Relaxed surfaces of CeRh4B4 (P42/nmc)

Miller indices refer to the conventional cell with roughly a = 5.4 Å, c = 7.5 Å. A slab's termination, or an adsorbate's site, needn't be the most stable one. Unless it was free, the lattice is the bulk crystal's, which may come from another functional.

A (100) slab (32 B, 8 Ce and 32 Rh atoms), relaxed in RPBE with the first 37 atoms held:
72
Lattice="9.2698 0 0 -3.0178 8.7648 0 0 0 26.3461" pbc="T T F"
B 7.646 2.811 6.801
Rh -0.022 1.668 6.96
Rh 2.978 2.753 6.985
Rh 3.254 5.944 7.039
Rh 6.182 7.244 6.985
B 4.634 1.616 7.659
B -1.474 6.049 7.659
Ce 5.361 4.441 8.138
B 8.464 0.09 8.183
B 1.215 2.923 8.182
B 2.283 4.439 8.176
B 4.361 7.353 8.176
Ce -0.644 8.724 8.206
Rh 6.818 1.747 8.357
Rh -0.887 3.94 8.356
Rh 0.727 6.065 8.462
Rh 2.317 8.294 8.462
B 4.849 1.487 9.364
B -1.282 5.887 9.364
Rh 0.187 1.52 9.645
Rh 2.998 2.815 9.669
Rh 3.271 5.932 9.671
Rh 6.129 7.204 9.669
B 7.591 2.85 10.118
B 1.447 7.233 10.118
Ce 6.952 0 11.021
Rh 3.993 0.457 11.021
B 1.917 1.394 11.021
Rh 5.557 2.65 11.02
B 3.995 4.307 11.02
Ce 0.809 4.382 11.021
Rh 7.119 4.839 11.021
B 5.043 5.776 11.021
Rh -0.587 7.032 11.02
B -2.149 8.689 11.02
B 7.591 2.85 11.923
B 1.447 7.233 11.923
Rh 0.144 1.55 12.398
Rh 2.93 2.852 12.415
Rh 3.27 5.933 12.381
Rh 6.073 7.257 12.415
B 4.821 1.531 12.756
B -1.332 5.9 12.756
Ce 2.303 0.011 13.636
Ce 5.421 4.398 13.64
B 8.343 0.128 13.718
Rh 6.86 1.716 13.713
B 1.141 3.026 13.718
Rh -0.844 3.911 13.713
B 2.219 4.496 13.736
Rh 0.713 6.088 13.656
B 4.286 7.394 13.736
Rh 2.291 8.3 13.656
B 4.726 1.572 14.492
B -1.403 5.975 14.492
Rh 0.071 1.602 15.169
Rh 3.365 5.865 15.161
Rh 2.824 3.006 15.283
B 1.411 7.259 15.318
Rh 5.892 7.307 15.283
B 7.54 2.887 15.57
Rh 5.485 2.704 16.072
Rh 7.043 4.89 16.072
Rh 3.819 0.555 16.169
B 1.896 1.364 16.212
Rh -0.736 7.164 16.169
B -2.128 8.719 16.212
Ce 6.749 0.023 16.387
B 4.129 4.264 16.365
Ce 0.72 4.567 16.387
B 5.128 5.664 16.365
B 1.204 7.406 16.983

A (100) slab (32 B, 8 Ce and 32 Rh atoms), relaxed in RPBE with the first 37 atoms held:
72
Lattice="9.2698 0 0 -3.0178 8.7648 0 0 0 26.3461" pbc="T T F"
B 1.187 7.419 6.805
Ce 6.773 0.012 7.471
B 4.13 4.265 7.462
Ce 0.739 4.548 7.471
B 5.127 5.662 7.461
Rh 3.811 0.561 7.609
B 1.889 1.37 7.624
Rh -0.744 7.17 7.609
B -2.136 8.723 7.624
Rh 5.498 2.699 7.724
Rh 7.053 4.879 7.723
B 7.55 2.88 8.268
B 1.422 7.251 8.465
Rh 2.86 2.993 8.577
Rh 5.916 7.277 8.577
Rh 0.078 1.597 8.699
Rh 3.375 5.858 8.698
B 4.734 1.562 9.294
B -1.39 5.971 9.294
Ce 2.317 0 10.134
B 8.4 0.076 10.134
Rh 6.839 1.733 10.134
B 1.209 2.989 10.134
Rh -0.867 3.926 10.134
Ce 5.443 4.382 10.134
B 2.257 4.458 10.134
Rh 0.695 6.115 10.134
B 4.334 7.371 10.134
Rh 2.259 8.308 10.134
B 4.805 1.532 11.037
B -1.339 5.915 11.037
Rh 0.14 1.553 11.481
Rh 2.986 2.829 11.479
Rh 3.266 5.936 11.481
Rh 6.112 7.212 11.479
B 7.591 2.85 11.923
B 1.447 7.233 11.923
Rh 3.958 0.462 12.731
Rh -0.604 7.063 12.731
B 1.925 1.403 12.843
Rh 5.544 2.667 12.776
Ce 0.833 4.368 12.843
Rh 7.098 4.846 12.775
B -2.155 8.679 12.843
Ce 3.957 8.746 12.843
B 3.994 4.296 12.858
B 5.053 5.781 12.858
B 7.602 2.843 13.734
B 1.454 7.228 13.718
Rh 0.188 1.519 14.2
Rh 3.017 2.804 14.189
Rh 3.276 5.929 14.175
Rh 6.146 7.19 14.189
B 4.86 1.452 14.424
B -1.245 5.888 14.424
Rh 0.732 6.061 15.377
Rh 2.322 8.291 15.378
Rh 6.814 1.746 15.483
Rh -0.888 3.944 15.484
Ce -0.634 8.717 15.608
B 8.466 0.087 15.672
B 1.219 2.923 15.672
B 2.291 4.431 15.676
Ce 5.371 4.434 15.707
B 4.371 7.347 15.676
B 4.625 1.62 16.124
B -1.481 6.056 16.124
Rh 3.269 5.933 16.809
Rh -0.023 1.67 16.884
Rh 2.983 2.744 16.862
Rh 6.192 7.242 16.862
B 7.645 2.812 17.042

A (100) slab with CO added as an adsorbate (32 B, 1 C, 8 Ce, 1 O and 32 Rh atoms), relaxed in RPBE with the first 37 atoms held:
74
Lattice="9.2698 0 0 -3.0178 8.7648 0 0 0 26.3461" pbc="T T F"
B 7.646 2.811 6.801
Rh -0.022 1.668 6.96
Rh 2.978 2.753 6.985
Rh 3.254 5.944 7.039
Rh 6.182 7.244 6.985
B 4.634 1.616 7.659
B -1.474 6.049 7.659
Ce 5.361 4.441 8.138
B 8.464 0.09 8.183
B 1.215 2.923 8.182
B 2.283 4.439 8.176
B 4.361 7.353 8.176
Ce -0.644 8.724 8.206
Rh 6.818 1.747 8.357
Rh -0.887 3.94 8.356
Rh 0.727 6.065 8.462
Rh 2.317 8.294 8.462
B 4.849 1.487 9.364
B -1.282 5.887 9.364
Rh 0.187 1.52 9.645
Rh 2.998 2.815 9.669
Rh 3.271 5.932 9.671
Rh 6.129 7.204 9.669
B 7.591 2.85 10.118
B 1.447 7.233 10.118
Ce 6.952 0 11.021
Rh 3.993 0.457 11.021
B 1.917 1.394 11.021
Rh 5.557 2.65 11.02
B 3.995 4.307 11.02
Ce 0.809 4.382 11.021
Rh 7.119 4.839 11.021
B 5.043 5.776 11.021
Rh -0.587 7.032 11.02
B -2.149 8.689 11.02
B 7.591 2.85 11.923
B 1.447 7.233 11.923
Rh 0.162 1.561 12.4
Rh 2.922 2.874 12.414
Rh 3.244 5.928 12.382
Rh 6.07 7.263 12.403
B -1.329 5.87 12.744
B 4.797 1.519 12.756
Ce 2.314 0.045 13.626
Ce 5.44 4.424 13.611
B 8.32 0.128 13.698
Rh 6.838 1.725 13.665
Rh -0.828 3.891 13.742
Rh 0.696 6.105 13.678
B 4.279 7.397 13.725
Rh 2.273 8.285 13.724
B 1.16 3.012 13.772
B 2.21 4.521 13.761
B 4.703 1.552 14.493
B -1.445 5.938 14.469
Rh 3.389 5.951 15.147
Rh -0.039 1.54 15.178
Rh 5.988 7.416 15.245
Rh 2.94 3.158 15.27
B 1.38 7.264 15.395
B 7.517 2.863 15.56
Rh 6.88 4.9 16.037
Rh 3.573 0.639 16.105
B 1.786 1.656 16.15
Rh 5.518 2.606 16.088
Rh -0.716 7.08 16.123
B 1.128 0.038 16.236
B 4.421 4.355 16.347
Ce 0.686 4.505 16.35
B 5.09 5.928 16.371
Ce 6.75 0.03 16.526
B 1.232 7.468 17.073
C 2.115 7.637 18.18
O 3.062 7.927 18.893

A (100) slab with CO added as an adsorbate (32 B, 1 C, 8 Ce, 1 O and 32 Rh atoms), relaxed in RPBE with the first 37 atoms held:
74
Lattice="9.2698 0 0 -3.0178 8.7648 0 0 0 26.3461" pbc="T T F"
B 1.187 7.419 6.805
Ce 6.773 0.012 7.471
B 4.13 4.265 7.462
Ce 0.739 4.548 7.471
B 5.127 5.662 7.461
Rh 3.811 0.561 7.609
B 1.889 1.37 7.624
Rh -0.744 7.17 7.609
B -2.136 8.723 7.624
Rh 5.498 2.699 7.724
Rh 7.053 4.879 7.723
B 7.55 2.88 8.268
B 1.422 7.251 8.465
Rh 2.86 2.993 8.577
Rh 5.916 7.277 8.577
Rh 0.078 1.597 8.699
Rh 3.375 5.858 8.698
B 4.734 1.562 9.294
B -1.39 5.971 9.294
Ce 2.317 0 10.134
B 8.4 0.076 10.134
Rh 6.839 1.733 10.134
B 1.209 2.989 10.134
Rh -0.867 3.926 10.134
Ce 5.443 4.382 10.134
B 2.257 4.458 10.134
Rh 0.695 6.115 10.134
B 4.334 7.371 10.134
Rh 2.259 8.308 10.134
B 4.805 1.532 11.037
B -1.339 5.915 11.037
Rh 0.14 1.553 11.481
Rh 2.986 2.829 11.479
Rh 3.266 5.936 11.481
Rh 6.112 7.212 11.479
B 7.591 2.85 11.923
B 1.447 7.233 11.923
Rh 3.945 0.464 12.734
Rh -0.606 7.059 12.731
B 1.924 1.412 12.85
Rh 5.536 2.678 12.784
Ce 0.843 4.359 12.831
Rh 7.1 4.852 12.776
Ce 3.96 8.747 12.825
B 3.988 4.295 12.862
B 5.053 5.773 12.865
B -2.148 8.681 12.851
B 7.605 2.845 13.716
B 1.45 7.223 13.709
Rh 0.186 1.524 14.2
Rh 3.063 2.765 14.246
Rh 3.273 5.928 14.181
Rh 6.116 7.21 14.185
B 4.889 1.423 14.4
B -1.26 5.901 14.427
Rh -0.902 3.945 15.443
Rh 0.728 6.058 15.353
Rh 2.313 8.294 15.367
Rh 6.809 1.747 15.476
Ce -0.655 8.702 15.631
B 8.453 0.108 15.684
B 1.173 2.985 15.652
B 2.26 4.452 15.652
B 4.356 7.361 15.691
Ce 5.373 4.47 15.76
B 4.618 1.653 16.104
B -1.478 6.061 16.129
Rh 3.254 5.924 16.811
Rh -0.028 1.711 16.876
Rh 2.985 2.71 16.918
Rh 6.193 7.256 16.857
B 7.629 2.838 17.024
C 3.069 2.511 18.791
O 3.154 2.367 19.942

A (100) slab with CO added as an adsorbate (32 B, 1 C, 8 Ce, 1 O and 32 Rh atoms), relaxed in RPBE with the first 37 atoms held:
74
Lattice="9.2698 0 0 -3.0178 8.7648 0 0 0 26.3461" pbc="T T F"
B 1.187 7.419 6.805
Ce 6.773 0.012 7.471
B 4.13 4.265 7.462
Ce 0.739 4.548 7.471
B 5.127 5.662 7.461
Rh 3.811 0.561 7.609
B 1.889 1.37 7.624
Rh -0.744 7.17 7.609
B -2.136 8.723 7.624
Rh 5.498 2.699 7.724
Rh 7.053 4.879 7.723
B 7.55 2.88 8.268
B 1.422 7.251 8.465
Rh 2.86 2.993 8.577
Rh 5.916 7.277 8.577
Rh 0.078 1.597 8.699
Rh 3.375 5.858 8.698
B 4.734 1.562 9.294
B -1.39 5.971 9.294
Ce 2.317 0 10.134
B 8.4 0.076 10.134
Rh 6.839 1.733 10.134
B 1.209 2.989 10.134
Rh -0.867 3.926 10.134
Ce 5.443 4.382 10.134
B 2.257 4.458 10.134
Rh 0.695 6.115 10.134
B 4.334 7.371 10.134
Rh 2.259 8.308 10.134
B 4.805 1.532 11.037
B -1.339 5.915 11.037
Rh 0.14 1.553 11.481
Rh 2.986 2.829 11.479
Rh 3.266 5.936 11.481
Rh 6.112 7.212 11.479
B 7.591 2.85 11.923
B 1.447 7.233 11.923
Rh 3.957 0.461 12.72
Rh -0.612 7.064 12.745
B 1.923 1.395 12.848
Rh 5.543 2.664 12.786
Ce 0.83 4.374 12.831
Rh 7.103 4.84 12.784
B 5.052 5.762 12.846
Ce 3.967 8.75 12.832
B 3.99 4.289 12.855
B -2.166 8.673 12.861
B 7.614 2.862 13.738
B 1.464 7.228 13.705
Rh 0.192 1.571 14.187
Rh 3.001 2.822 14.193
Rh 3.276 5.91 14.183
Rh 6.137 7.096 14.207
B 4.831 1.447 14.412
B -1.243 5.859 14.458
Rh 2.353 8.294 15.346
Rh 6.786 1.784 15.442
Rh 0.723 6.078 15.356
B 8.4 0.09 15.54
Rh -0.845 3.92 15.534
B 4.351 7.333 15.621
Ce -0.611 8.734 15.586
B 1.204 2.903 15.708
B 2.271 4.438 15.689
Ce 5.363 4.465 15.795
B 4.616 1.642 16.112
B -1.564 6.107 16.133
Rh 3.261 5.951 16.809
Rh -0.084 1.537 16.924
Rh 2.978 2.762 16.868
Rh 6.285 7.535 16.909
B 7.625 2.774 17.038
C 0.354 0.107 18.433
O 0.621 0.151 19.582
